Relaxed surfaces of CdSc2Se4 (Fd-3m)

Miller indices refer to the conventional cell with roughly a = 11.2 Å. A slab's termination, or an adsorbate's site, needn't be the most stable one. Unless it was free, the lattice is the bulk crystal's, which may come from another functional.

A (100) slab (8 Cd, 16 Sc and 32 Se atoms), relaxed in r2SCAN with the first 26 atoms held:
56
Lattice="7.9739 0 0 0 15.9478 0 0 0 26.1768" pbc="T T F"
Se 3.987 0.156 11.568
Se 3.987 3.831 11.568
Se 3.987 8.13 11.568
Se 3.987 11.805 11.568
Sc 1.993 1.993 11.679
Sc 5.98 1.993 11.679
Sc 1.993 9.967 11.679
Sc 5.98 9.967 11.679
Se 0 0.156 11.789
Se 0 3.831 11.789
Se 0 8.13 11.789
Se 0 11.805 11.789
Cd 3.987 5.98 13.088
Cd 3.987 13.954 13.088
Se 1.837 1.993 14.388
Se 6.136 1.993 14.388
Se 1.837 9.967 14.388
Se 6.136 9.967 14.388
Sc 0 0 14.498
Sc 0 3.987 14.498
Sc 0 7.974 14.498
Sc 0 11.961 14.498
Se 1.837 5.98 14.608
Se 6.136 5.98 14.608
Se 1.837 13.954 14.608
Se 6.136 13.954 14.608
Se 2.169 6.064 8.545
Se 5.805 6.064 8.545
Se 2.169 13.87 8.545
Se 5.805 13.87 8.545
Cd 0 1.993 8.715
Se 2.424 1.993 8.828
Se 5.55 1.993 8.828
Sc 3.987 4.356 9.027
Sc 3.987 8.093 9.008
Se 2.131 9.967 8.964
Se 5.842 9.967 8.964
Sc 3.987 11.842 9.008
Sc 3.987 15.579 9.027
Cd 0 6.136 10.041
Cd 0 13.798 10.041
Cd 3.987 9.967 16.031
Cd 3.987 1.993 16.177
Sc 2.126 6.153 17.157
Sc 5.848 6.153 17.157
Se 0 7.773 17.206
Se 0 12.162 17.206
Sc 2.126 13.782 17.157
Sc 5.848 13.782 17.157
Se 0 4.411 17.365
Se 0 15.524 17.365
Se 3.987 4.256 17.549
Se 3.987 15.678 17.549
Cd 0 1.993 17.602
Se 3.987 7.883 17.678
Se 3.987 12.051 17.678

A (111) slab (8 Cd, 16 Sc and 32 Se atoms), relaxed in r2SCAN:
56
Lattice="7.9739 0 0 0 13.8112 0 0 0 27.9213" pbc="T T F"
Sc 5.98 3.404 8.055
Se 1.993 8.302 8.93
Se 0.292 11.435 8.96
Se 3.695 11.435 8.96
Se 4.051 4.504 9.102
Se 7.91 4.504 9.102
Se 5.98 1.215 9.173
Se 5.98 8.04 9.187
Se 1.993 1.191 9.274
Cd 5.98 12.276 9.438
Cd 1.993 6.038 10.006
Sc 0.027 9.261 10.471
Sc 3.96 9.261 10.471
Sc 1.993 12.649 10.599
Sc 5.98 5.906 10.679
Sc 0.097 2.201 10.779
Sc 3.889 2.201 10.779
Se 5.98 3.481 12.033
Se 1.993 10.343 12.041
Se 4.08 6.996 12.207
Se 7.881 6.996 12.207
Se 5.98 10.199 12.186
Se 0.147 0.052 12.333
Se 3.839 0.052 12.333
Se 1.993 3.306 12.33
Cd 1.993 5.782 13.344
Cd 5.98 12.592 13.304
Sc 5.98 8.14 13.889
Sc 1.993 1.068 14.032
Cd 5.98 3.425 14.578
Cd 1.993 10.426 14.618
Se 5.98 5.901 15.591
Se 4.134 9.155 15.588
Se 7.826 9.155 15.588
Se 0.093 2.212 15.715
Se 3.894 2.212 15.715
Se 1.993 12.819 15.736
Se 1.993 5.726 15.888
Se 5.98 12.676 15.881
Sc 4.084 7.006 17.143
Sc 7.876 7.006 17.143
Sc 1.993 3.302 17.242
Sc 5.98 10.369 17.322
Sc 4.014 13.758 17.45
Sc 7.947 13.758 17.45
Cd 5.98 3.169 17.915
Cd 1.993 10.743 18.483
Se 5.98 8.016 18.647
Se 1.993 1.168 18.734
Se 1.993 7.992 18.749
Se 0.064 4.704 18.82
Se 3.923 4.704 18.82
Se 5.98 0.906 18.991
Se 4.279 11.584 18.961
Se 7.682 11.584 18.961
Sc 1.993 5.804 19.866

A (100) slab (4 Cd, 8 Sc and 16 Se atoms), relaxed in r2SCAN with the first 14 atoms held:
28
Lattice="7.9739 0 0 0 7.9739 0 0 0 24.8775" pbc="T T F"
Se 1.993 2.15 10.269
Se 1.993 5.824 10.269
Sc 0 3.987 10.38
Sc 3.987 3.987 10.38
Se 5.98 2.15 10.49
Se 5.98 5.824 10.49
Cd 1.993 0 11.789
Se 4.143 3.987 13.088
Se 7.818 3.987 13.088
Sc 5.98 1.993 13.199
Sc 5.98 5.98 13.199
Se 4.143 0 13.309
Se 7.818 0 13.309
Cd 1.993 3.987 14.608
Se 0.273 0 7.307
Se 3.714 0 7.307
Sc 1.993 2.013 7.698
Se 0.145 3.987 7.749
Se 3.842 3.987 7.749
Sc 1.993 5.961 7.698
Cd 5.98 0 8.548
Sc 0.223 0 15.825
Sc 3.763 0 15.825
Cd 5.98 3.987 15.798
Se 5.98 1.575 16.191
Se 5.98 6.399 16.191
Se 1.993 1.861 16.274
Se 1.993 6.113 16.274

A (311) slab (8 Cd, 16 Sc and 32 Se atoms), relaxed in r2SCAN with the first 22 atoms held:
56
Lattice="7.9739 0 0 -3.9869 13.2232 0 0 0 28.5003" pbc="T T F"
Sc 1.993 3.005 11.8
Sc 0 9.617 11.8
Sc 3.987 9.617 11.8
Cd 5.98 0.601 12.225
Se -1.993 11.326 12.484
Se 0.156 4.761 12.75
Se 3.831 4.761 12.75
Se 1.993 11.232 12.683
Sc 1.993 6.612 13.5
Se 1.993 1.991 14.317
Se 0.156 8.462 14.25
Se 3.831 8.462 14.25
Se 5.98 1.897 14.516
Cd -1.993 12.622 14.775
Sc 0 3.606 15.2
Sc 3.987 3.606 15.2
Sc 1.993 10.218 15.2
Cd -1.993 7.814 15.625
Se 1.993 5.315 15.884
Se 5.98 5.221 16.083
Se 0.156 11.974 16.15
Se 3.831 11.974 16.15
Se 4.438 7.455 7.145
Se 5.993 1.015 7.232
Se 1.992 0.743 7.716
Cd 1.824 12.036 8.438
Sc -0.017 2.303 8.567
Sc 4.017 2.277 8.57
Sc -2.31 9.001 8.635
Se 5.982 4.063 8.914
Cd 3.041 6.505 9.035
Se 2.045 4.047 9.209
Se -0.23 10.632 9.186
Se 4.004 10.847 9.34
Sc -1.997 12.604 10
Se 0.174 1.19 10.893
Se 3.818 1.151 10.895
Se -2.024 7.921 10.953
Se 1.997 7.891 11.058
Cd 5.997 5.162 11.26
Sc 5.92 0.554 17.021
Se -0.166 2.424 17.628
Se 4.135 2.5 17.699
Se 2.085 9.156 17.698
Se -2.009 9.171 17.841
Cd 2.288 6.557 18.34
Cd 1.989 1.19 18.46
Sc 6.046 4.33 18.52
Sc 3.96 10.972 18.507
Sc 0.05 10.742 18.839
Se 2.026 12.524 19.33
Se 0.11 5.599 19.527
Se -2.033 12.249 19.733
Se 4.428 5.951 19.769
Sc -1.452 7.601 19.85
Se -0.127 9.365 20.984

A (310) slab (12 Cd, 24 Sc and 48 Se atoms), relaxed in r2SCAN with the first 32 atoms held:
84
Lattice="11.2768 0 0 0 17.8302 0 0 0 24.916" pbc="T T F"
Se 2.93 3.426 10.334
Se 2.709 12.342 10.334
Se 5.749 6.171 11.016
Se 11.166 15.086 11.016
Cd 9.867 1.783 11.156
Sc 8.458 6.241 11.156
Cd 7.048 10.698 11.156
Sc 8.458 15.156 11.156
Se 11.166 6.31 11.295
Se 5.749 15.225 11.295
Sc 5.638 0 12.047
Se 2.93 0.14 11.977
Sc 0 8.915 12.047
Se 2.709 9.055 11.977
Se 8.568 8.775 12.117
Se 8.347 17.691 12.117
Se 5.528 2.605 12.799
Se 0.11 11.52 12.799
Sc 2.819 2.675 12.939
Cd 4.229 7.132 12.939
Sc 2.819 11.59 12.939
Cd 1.41 16.047 12.939
Se 0.11 2.744 13.078
Se 5.528 11.659 13.078
Sc 0 5.349 13.83
Se 8.568 5.489 13.76
Sc 5.638 14.264 13.83
Se 8.347 14.404 13.76
Se 2.709 5.209 13.9
Se 2.93 14.125 13.9
Se 11.166 7.954 14.582
Se 5.749 16.869 14.582
Se 11.009 5.241 7.183
Se 5.906 14.156 7.183
Se 5.876 4.684 7.635
Se 11.039 13.6 7.635
Sc 8.447 4.972 7.9
Sc 8.468 13.887 7.9
Cd 10.867 7.617 8.216
Cd 6.048 16.532 8.216
Se 2.917 7.375 8.266
Se 2.721 16.291 8.266
Sc 5.497 7.172 8.671
Se 8.195 7.392 8.651
Sc 0.142 16.087 8.671
Se 8.72 16.307 8.651
Se 0.13 0.896 9.106
Se 5.509 9.811 9.106
Cd 1.467 5.318 9.268
Cd 4.171 14.233 9.268
Se 5.435 0.94 9.363
Se 0.203 9.855 9.363
Sc 2.691 0.79 9.514
Sc 2.948 9.706 9.514
Se 8.37 3.732 10.143
Se 8.545 12.647 10.143
Sc 5.638 3.582 10.162
Sc 0 12.497 10.162
Cd 7.187 3.453 14.822
Se 5.68 8.164 14.838
Cd 9.728 12.368 14.822
Se 11.235 17.079 14.838
Sc 8.403 8.002 15.021
Sc 8.512 16.917 15.021
Sc 11.166 1.967 15.503
Sc 5.75 10.883 15.503
Se 2.616 1.828 15.578
Se 3.023 10.743 15.578
Se 8.639 1.586 15.891
Se 8.276 10.501 15.891
Cd 1.994 8.364 16.076
Cd 3.645 17.279 16.076
Se 0.131 4.418 16.364
Sc 2.782 4.452 16.376
Se 5.507 13.333 16.364
Sc 2.857 13.367 16.376
Se 5.38 4.07 16.657
Se 0.258 12.985 16.657
Sc 5.679 6.576 16.926
Sc 11.236 15.491 16.926
Se 8.085 7.034 17.347
Se 8.831 15.949 17.347
Se 3.118 6.757 17.713
Se 2.52 15.672 17.713
